Relaxed surfaces of Mg2Li2B10Hf3 (P3m1)

Miller indices refer to the conventional cell with roughly a = 3.1 Å, c = 22.5 Å. A slab's termination, or an adsorbate's site, needn't be the most stable one. Unless it was free, the lattice is the bulk crystal's, which may come from another functional.

A (0001) slab (10 B, 3 Hf, 2 Li and 2 Mg atoms), relaxed in r2SCAN with the first 11 atoms held:
17
Lattice="3.1145 0 0 -1.5573 2.6973 0 0 0 34.5779" pbc="T T F"
B 1.557 0.899 11.687
B 0 1.798 11.683
Hf 0 0 13.377
B 1.557 0.899 15.112
B 0 1.798 15.112
Mg 0 0 16.906
B 1.557 0.899 18.688
B 0 1.798 18.688
Hf 0 0 20.429
B 1.557 0.899 22.17
B 0 1.798 22.171
Mg 0 1.798 7.521
Li 0 0 10.228
Hf 0 0 23.909
B 1.557 0.899 25.632
B 0 1.798 25.632
Li 0 0 26.996

A (0001) slab (10 B, 3 Hf, 2 Li and 2 Mg atoms), relaxed in r2SCAN with the first 11 atoms held:
17
Lattice="3.1145 0 0 -1.5573 2.6973 0 0 0 34.6214" pbc="T T F"
B 1.557 0.899 12.388
B 0 1.798 12.388
Mg 0 0 14.182
B 1.557 0.899 15.964
B 0 1.798 15.964
Hf 0 0 17.706
B 1.557 0.899 19.446
B 0 1.798 19.447
Hf 0 0 21.185
B 1.557 0.899 22.901
B 0 1.798 22.905
Li 0 0 7.551
B 1.557 0.899 8.937
B 0 1.798 8.937
Hf 0 0 10.647
Li 0 0 24.353
Mg 0 1.798 27.107

A (10-10) slab (40 B, 12 Hf, 8 Li and 8 Mg atoms), relaxed in r2SCAN with the first 34 atoms held:
68
Lattice="3.1145 0 0 0 22.3453 0 0 0 26.6882" pbc="T T F"
B 1.557 4.21 11.096
B 1.557 7.635 11.096
B 1.557 11.211 11.096
B 1.557 14.693 11.096
B 1.557 18.148 11.096
Li 0 2.747 11.995
Hf 0 5.901 11.995
Mg 0 9.43 11.995
Hf 0 12.953 11.995
Hf 0 16.432 11.995
Li 0 19.601 11.995
Mg 1.557 0.023 12.895
B 1.557 4.206 12.895
B 1.557 7.635 12.895
B 1.557 11.212 12.895
B 1.557 14.694 12.895
B 1.557 18.152 12.895
B 0 4.21 13.794
B 0 7.635 13.794
B 0 11.211 13.794
B 0 14.693 13.794
B 0 18.148 13.794
Li 1.557 2.747 14.693
Hf 1.557 5.901 14.693
Mg 1.557 9.43 14.693
Hf 1.557 12.953 14.693
Hf 1.557 16.432 14.693
Li 1.557 19.601 14.693
Mg 0 0.023 15.592
B 0 4.206 15.592
B 0 7.635 15.592
B 0 11.212 15.592
B 0 14.694 15.592
B 0 18.152 15.592
B 1.557 11.202 7.847
B 1.557 7.664 7.853
B 0 7.574 8.301
B 0 11.291 8.304
Hf 1.557 5.794 9.348
Mg 1.557 9.436 9.334
Li 1.557 2.652 9.439
Hf 1.557 13.022 9.35
Hf 1.557 16.472 9.384
Li 1.557 19.616 9.364
B 0 4.22 10.245
B 0 7.594 10.205
B 0 11.238 10.212
B 0 14.743 10.193
B 0 18.084 10.224
Mg 0 22.34 10.234
B 1.557 4.219 16.48
B 1.557 7.641 16.46
B 1.557 11.209 16.462
B 1.557 14.673 16.507
B 1.557 18.189 16.458
Li 0 19.817 17.067
Li 0 2.563 17.211
Hf 0 5.975 17.34
Mg 0 9.435 17.282
Hf 0 12.874 17.353
Hf 0 16.433 17.416
Mg 1.557 22.188 18.243
B 1.557 18.386 18.306
B 1.557 4.149 18.369
B 1.557 14.632 18.394
B 0 18.464 18.745
B 0 4.06 18.8
B 0 14.613 18.906
